Relaxed structures: P-3m1 Sb2Te(0001) on Fm-3m Li2O(111)

4 cells of Sb2Te(0001) on 7 of Li2O(111), with [1-210] along [2-31]; the film is strained by −1.1% and −1.1% in the plane and +1.8% along its normal. The learned potential PET-MAD placed the film on the substrate, for up to three pairs of terminations. DFT then relaxed up to 6 Å on each side of the interface, with the rest of the substrate held and the rest of the film rigid, and the same atoms of each slab alone.

The interface (98 Li, 49 O, 24 Sb and 12 Te atoms), relaxed in r2SCAN+rVV10:
183
Lattice="-1.6139 8.3859 0 -6.4555 -5.5906 0 0 0 50.4" pbc="T T F"
Li -6.454 -3.729 7.603
Li -4.84 -0.934 7.603
Li -1.612 -0.934 7.603
Li -6.454 1.861 7.603
Li -3.226 1.861 7.603
Li -4.84 4.656 7.603
Li -1.612 4.656 7.603
O -4.839 -2.797 8.23
O -6.453 -0.001 8.23
O -3.225 -0.001 8.23
O -8.067 2.794 8.23
O -4.839 2.794 8.23
O -1.611 2.794 8.23
O -3.225 5.589 8.23
Li -6.451 -1.863 8.889
Li -3.223 -1.863 8.889
Li -4.837 0.932 8.889
Li -1.61 0.932 8.889
Li -6.451 3.727 8.889
Li -3.223 3.727 8.889
Li -1.61 6.522 8.889
Li -4.841 -2.798 10.2
Li -6.455 -0.002 10.2
Li -3.227 -0.002 10.2
Li -4.841 2.793 10.2
Li -1.613 2.793 10.2
Li -3.227 5.588 10.2
Li -1.613 8.383 10.2
O -6.451 -1.864 10.858
O -3.223 -1.864 10.858
O -4.837 0.931 10.858
O -1.609 0.931 10.858
O -6.451 3.726 10.858
O -3.223 3.726 10.858
O -1.609 6.522 10.858
Li -6.454 -3.729 11.504
Li -4.84 -0.934 11.504
Li -1.613 -0.934 11.504
Li -6.454 1.862 11.504
Li -3.227 1.862 11.504
Li -4.84 4.657 11.504
Li -1.613 4.657 11.504
Li -6.455 -1.863 12.81
Li -3.228 -1.863 12.81
Li -4.842 0.932 12.81
Li -1.614 0.932 12.81
Li -6.455 3.727 12.81
Li -3.228 3.727 12.81
Li -1.614 6.522 12.81
O -6.455 -3.727 13.469
O -4.842 -0.932 13.469
O -1.614 -0.932 13.469
O -6.455 1.863 13.469
O -3.228 1.863 13.469
O -4.842 4.659 13.469
O -1.614 4.659 13.469
Li -4.842 -2.795 14.127
Li -6.455 0 14.127
Li -3.228 0 14.127
Li 0 0 14.127
Li -4.842 2.795 14.127
Li -1.614 2.795 14.127
Li -3.228 5.591 14.127
Li -6.455 -3.727 15.445
Li -4.842 -0.932 15.445
Li -1.614 -0.932 15.445
Li -6.455 1.863 15.445
Li -3.228 1.863 15.445
Li -4.842 4.659 15.445
Li -1.614 4.659 15.445
O -4.842 -2.795 16.104
O -6.455 0 16.104
O -3.228 0 16.104
O 0 0 16.104
O -4.842 2.795 16.104
O -1.614 2.795 16.104
O -3.228 5.591 16.104
Li -6.455 -1.863 16.763
Li -3.228 -1.863 16.763
Li -4.842 0.932 16.763
Li -1.614 0.932 16.763
Li -6.455 3.727 16.763
Li -3.228 3.727 16.763
Li -1.614 6.522 16.763
Li -4.842 -2.795 18.08
Li -6.455 0 18.08
Li -3.228 0 18.08
Li 0 0 18.08
Li -4.842 2.795 18.08
Li -1.614 2.795 18.08
Li -3.228 5.591 18.08
O -6.455 -1.863 18.739
O -3.228 -1.863 18.739
O -4.842 0.932 18.739
O -1.614 0.932 18.739
O -6.455 3.727 18.739
O -3.228 3.727 18.739
O -1.614 6.522 18.739
Li -6.455 -3.727 19.398
Li -4.842 -0.932 19.398
Li -1.614 -0.932 19.398
Li -6.455 1.863 19.398
Li -3.228 1.863 19.398
Li -4.842 4.659 19.398
Li -1.614 4.659 19.398
Li -6.455 -1.864 20.711
Li -3.228 -1.863 20.712
Li -4.841 0.932 20.712
Li -1.614 0.932 20.712
Li -6.455 3.727 20.712
Li -3.228 3.727 20.711
Li -1.614 6.523 20.711
O -6.457 -3.727 21.365
O -4.842 -0.93 21.367
O -1.615 -0.932 21.367
O -6.456 1.863 21.365
O -3.227 1.863 21.367
O -4.842 4.66 21.365
O -1.614 4.659 21.366
Li -4.843 -2.792 22.025
Li -6.457 -0.001 22.021
Li -3.229 0 22.027
Li -0.002 -0.002 22.025
Li -4.84 2.795 22.025
Li -1.615 2.797 22.022
Li -3.226 5.591 22.021
Li -6.462 -3.726 23.345
Li -6.454 1.859 23.345
Li -4.839 4.664 23.344
Li -4.845 -0.927 23.352
Li -1.617 -0.934 23.352
Li -3.224 1.864 23.352
Li -1.614 4.659 23.351
O -4.844 -2.792 23.996
O -6.459 0.004 24
O -3.229 0 24.011
O -0.003 -0.002 23.996
O -4.839 2.796 23.997
O -1.61 2.796 24
O -3.23 5.587 23.999
Li -6.456 3.728 24.615
Li -6.454 -1.871 24.653
Li -3.241 -1.864 24.657
Li -4.837 0.943 24.659
Li -1.609 0.922 24.659
Li -3.236 3.729 24.652
Li -1.611 6.529 24.651
Te -5.667 -0.486 27.43
Te -2.473 2.33 27.434
Te -3.25 6.539 27.433
Te -6.482 3.725 27.5
Sb -1.633 4.69 29.135
Sb -4.059 -2.288 29.164
Sb -0.836 0.482 29.161
Sb -4.843 1.893 29.171
Te -6.48 -2.783 31.13
Te -7.303 1.399 31.131
Te -4.056 4.186 31.132
Te -3.255 0.001 31.153
Sb -5.671 -0.45 33.118
Sb -2.444 2.345 33.118
Sb -6.478 3.742 33.118
Sb -3.251 6.538 33.118
Te -4.06 -2.315 34.833
Te -0.832 0.481 34.833
Te -4.867 1.878 34.833
Te -1.639 4.674 34.833
Sb -6.481 -2.781 37.457
Sb -3.253 0.014 37.457
Sb -7.288 1.412 37.457
Sb -4.06 4.207 37.457
Sb -5.676 -0.447 38.99
Sb -2.448 2.349 38.99
Sb -6.483 3.746 38.99
Sb -3.255 6.542 38.99
Sb -4.059 -2.309 41.327
Sb -0.831 0.486 41.327
Sb -4.866 1.884 41.327
Sb -1.638 4.679 41.327
Sb -6.481 -2.778 42.859
Sb -3.253 0.018 42.859
Sb -7.288 1.415 42.859
Sb -4.06 4.211 42.859

The strained slab of P-3m1 Sb2Te(0001) alone (24 Sb and 12 Te atoms), relaxed in r2SCAN+rVV10:
36
Lattice="-1.6139 8.3859 0 -6.4555 -5.5906 0 0 0 28.8" pbc="T T F"
Te -5.685 -0.476 6.692
Te -2.457 2.32 6.692
Te -6.492 3.717 6.692
Te -3.264 6.513 6.692
Sb -4.059 -2.308 8.384
Sb -0.832 0.488 8.384
Sb -4.866 1.885 8.384
Sb -1.639 4.681 8.384
Te -6.492 -2.802 10.369
Te -3.264 -0.007 10.369
Te -7.299 1.391 10.369
Te -4.071 4.186 10.369
Sb -5.679 -0.458 12.344
Sb -2.451 2.338 12.344
Sb -6.486 3.735 12.344
Sb -3.258 6.531 12.344
Te -4.067 -2.322 14.058
Te -0.839 0.473 14.058
Te -4.874 1.871 14.058
Te -1.646 4.666 14.058
Sb -6.488 -2.788 16.683
Sb -3.26 0.007 16.683
Sb -7.295 1.405 16.683
Sb -4.067 4.2 16.683
Sb -5.683 -0.454 18.216
Sb -2.455 2.341 18.216
Sb -6.49 3.739 18.216
Sb -3.262 6.534 18.216
Sb -4.066 -2.317 20.553
Sb -0.838 0.479 20.553
Sb -4.873 1.876 20.553
Sb -1.645 4.672 20.553
Sb -6.488 -2.785 22.085
Sb -3.26 0.01 22.085
Sb -7.295 1.408 22.085
Sb -4.067 4.203 22.085

The interface (98 Li, 49 O, 24 Sb and 12 Te atoms), relaxed in r2SCAN+rVV10:
183
Lattice="-1.6139 8.3859 0 -6.4555 -5.5906 0 0 0 50.4" pbc="T T F"
Li -6.454 -3.729 7.571
Li -4.84 -0.934 7.571
Li -1.612 -0.934 7.571
Li -6.454 1.861 7.571
Li -3.226 1.861 7.571
Li -4.84 4.656 7.571
Li -1.612 4.656 7.571
O -4.839 -2.797 8.198
O -6.453 -0.001 8.198
O -3.225 -0.001 8.198
O -8.067 2.794 8.198
O -4.839 2.794 8.198
O -1.611 2.794 8.198
O -3.225 5.589 8.198
Li -6.451 -1.863 8.857
Li -3.223 -1.863 8.857
Li -4.837 0.932 8.857
Li -1.61 0.932 8.857
Li -6.451 3.727 8.857
Li -3.223 3.727 8.857
Li -1.61 6.522 8.857
Li -4.841 -2.798 10.168
Li -6.455 -0.002 10.168
Li -3.227 -0.002 10.168
Li -4.841 2.793 10.168
Li -1.613 2.793 10.168
Li -3.227 5.588 10.168
Li -1.613 8.383 10.168
O -6.451 -1.864 10.825
O -3.223 -1.864 10.825
O -4.837 0.931 10.825
O -1.609 0.931 10.825
O -6.451 3.726 10.825
O -3.223 3.726 10.825
O -1.609 6.522 10.825
Li -6.454 -3.729 11.472
Li -4.84 -0.934 11.472
Li -1.613 -0.934 11.472
Li -6.454 1.862 11.472
Li -3.227 1.862 11.472
Li -4.84 4.657 11.472
Li -1.613 4.657 11.472
Li -6.455 -1.863 12.777
Li -3.228 -1.863 12.777
Li -4.842 0.932 12.777
Li -1.614 0.932 12.777
Li -6.455 3.727 12.777
Li -3.228 3.727 12.777
Li -1.614 6.522 12.777
O -6.455 -3.727 13.436
O -4.842 -0.932 13.436
O -1.614 -0.932 13.436
O -6.455 1.863 13.436
O -3.228 1.863 13.436
O -4.842 4.659 13.436
O -1.614 4.659 13.436
Li -4.842 -2.795 14.095
Li -6.455 0 14.095
Li -3.228 0 14.095
Li 0 0 14.095
Li -4.842 2.795 14.095
Li -1.614 2.795 14.095
Li -3.228 5.591 14.095
Li -6.455 -3.727 15.413
Li -4.842 -0.932 15.413
Li -1.614 -0.932 15.413
Li -6.455 1.863 15.413
Li -3.228 1.863 15.413
Li -4.842 4.659 15.413
Li -1.614 4.659 15.413
O -4.842 -2.795 16.072
O -6.455 0 16.072
O -3.228 0 16.072
O 0 0 16.072
O -4.842 2.795 16.072
O -1.614 2.795 16.072
O -3.228 5.591 16.072
Li -6.455 -1.863 16.73
Li -3.228 -1.863 16.73
Li -4.842 0.932 16.73
Li -1.614 0.932 16.73
Li -6.455 3.727 16.73
Li -3.228 3.727 16.73
Li -1.614 6.522 16.73
Li -4.842 -2.795 18.048
Li -6.455 0 18.048
Li -3.228 0 18.048
Li 0 0 18.048
Li -4.842 2.795 18.048
Li -1.614 2.795 18.048
Li -3.228 5.591 18.048
O -6.455 -1.863 18.707
O -3.228 -1.863 18.707
O -4.842 0.932 18.707
O -1.614 0.932 18.707
O -6.455 3.727 18.707
O -3.228 3.727 18.707
O -1.614 6.522 18.707
Li -6.455 -3.727 19.366
Li -4.842 -0.932 19.366
Li -1.614 -0.932 19.366
Li -6.455 1.863 19.366
Li -3.228 1.863 19.366
Li -4.842 4.659 19.366
Li -1.614 4.659 19.366
Li -6.456 -1.864 20.678
Li -3.227 -1.863 20.679
Li -4.842 0.932 20.68
Li -1.614 0.932 20.679
Li -6.456 3.727 20.68
Li -3.228 3.727 20.679
Li -1.615 6.523 20.679
O -6.455 -3.728 21.334
O -4.841 -0.93 21.334
O -1.614 -0.932 21.338
O -6.457 1.863 21.335
O -3.227 1.863 21.335
O -4.841 4.66 21.335
O -1.615 4.659 21.334
Li -4.842 -2.793 21.989
Li -6.458 -0.002 21.989
Li -3.226 0 21.992
Li -0.001 -0.001 21.993
Li -4.842 2.796 21.993
Li -1.612 2.795 21.99
Li -3.228 5.592 21.993
Li -6.454 -3.728 23.314
Li -4.842 -0.929 23.314
Li -1.614 -0.932 23.323
Li -6.458 1.859 23.315
Li -3.224 1.863 23.315
Li -4.844 4.663 23.315
Li -1.616 4.659 23.316
O -4.842 -2.788 23.962
O -6.463 -0.004 23.963
O -3.229 0.003 23.975
O -8.067 2.794 23.975
O -4.842 2.795 23.965
O -1.608 2.791 23.963
O -3.231 5.59 23.976
Li -6.456 -1.865 24.608
Li -3.231 -1.86 24.623
Li -4.84 0.939 24.608
Li -1.611 0.932 24.624
Li -6.451 3.722 24.606
Li -3.235 3.726 24.608
Li -1.616 6.52 24.625
Sb -1.638 -0.929 27.432
Sb -4.856 -3.744 27.484
Sb -5.66 0.493 27.482
Sb -2.47 3.267 27.485
Sb -4.051 -1.396 28.993
Sb -0.839 1.396 28.994
Sb -1.638 5.606 28.994
Sb -4.866 2.803 29.067
Sb -6.445 -1.757 31.396
Sb -3.217 1.038 31.401
Sb -7.253 2.437 31.402
Sb -4.024 5.231 31.399
Sb -4.83 -3.617 32.938
Sb -1.602 -0.822 32.938
Sb -5.637 0.576 32.938
Sb -2.409 3.371 32.938
Te -4.023 -1.289 35.561
Te -0.795 1.506 35.561
Te -4.83 2.904 35.561
Te -1.602 5.699 35.561
Sb -6.445 -1.754 37.275
Sb -3.217 1.042 37.275
Sb -7.252 2.439 37.275
Sb -4.024 5.235 37.275
Te -4.832 -3.617 39.22
Te -1.604 -0.822 39.22
Te -5.639 0.576 39.22
Te -2.411 3.371 39.22
Sb -4.022 -1.28 41.204
Sb -0.794 1.515 41.204
Sb -4.829 2.913 41.204
Sb -1.601 5.708 41.204
Te -6.444 -1.753 42.902
Te -3.216 1.042 42.902
Te -7.251 2.44 42.902
Te -4.023 5.235 42.902

The strained slab of P-3m1 Sb2Te(0001) alone (24 Sb and 12 Te atoms), relaxed in r2SCAN+rVV10:
36
Lattice="-1.6139 8.3859 0 -6.4555 -5.5906 0 0 0 28.8" pbc="T T F"
Sb -4.871 -3.74 6.666
Sb -1.644 -0.945 6.666
Sb -5.678 0.453 6.666
Sb -2.45 3.248 6.666
Sb -4.063 -1.409 8.205
Sb -0.836 1.387 8.205
Sb -4.87 2.784 8.205
Sb -1.643 5.58 8.205
Sb -6.468 -1.821 10.584
Sb -3.24 0.974 10.584
Sb -7.275 2.371 10.584
Sb -4.047 5.167 10.584
Sb -4.854 -3.682 12.119
Sb -1.626 -0.887 12.119
Sb -5.66 0.511 12.119
Sb -2.433 3.306 12.119
Te -4.047 -1.354 14.742
Te -0.819 1.442 14.742
Te -4.854 2.839 14.742
Te -1.626 5.635 14.742
Sb -6.468 -1.819 16.456
Sb -3.241 0.977 16.456
Sb -7.275 2.374 16.456
Sb -4.047 5.17 16.456
Te -4.855 -3.682 18.401
Te -1.627 -0.887 18.401
Te -5.662 0.511 18.401
Te -2.434 3.306 18.401
Sb -4.045 -1.345 20.385
Sb -0.818 1.45 20.385
Sb -4.852 2.848 20.385
Sb -1.625 5.643 20.385
Te -6.468 -1.818 22.083
Te -3.24 0.977 22.083
Te -7.275 2.375 22.083
Te -4.047 5.17 22.083
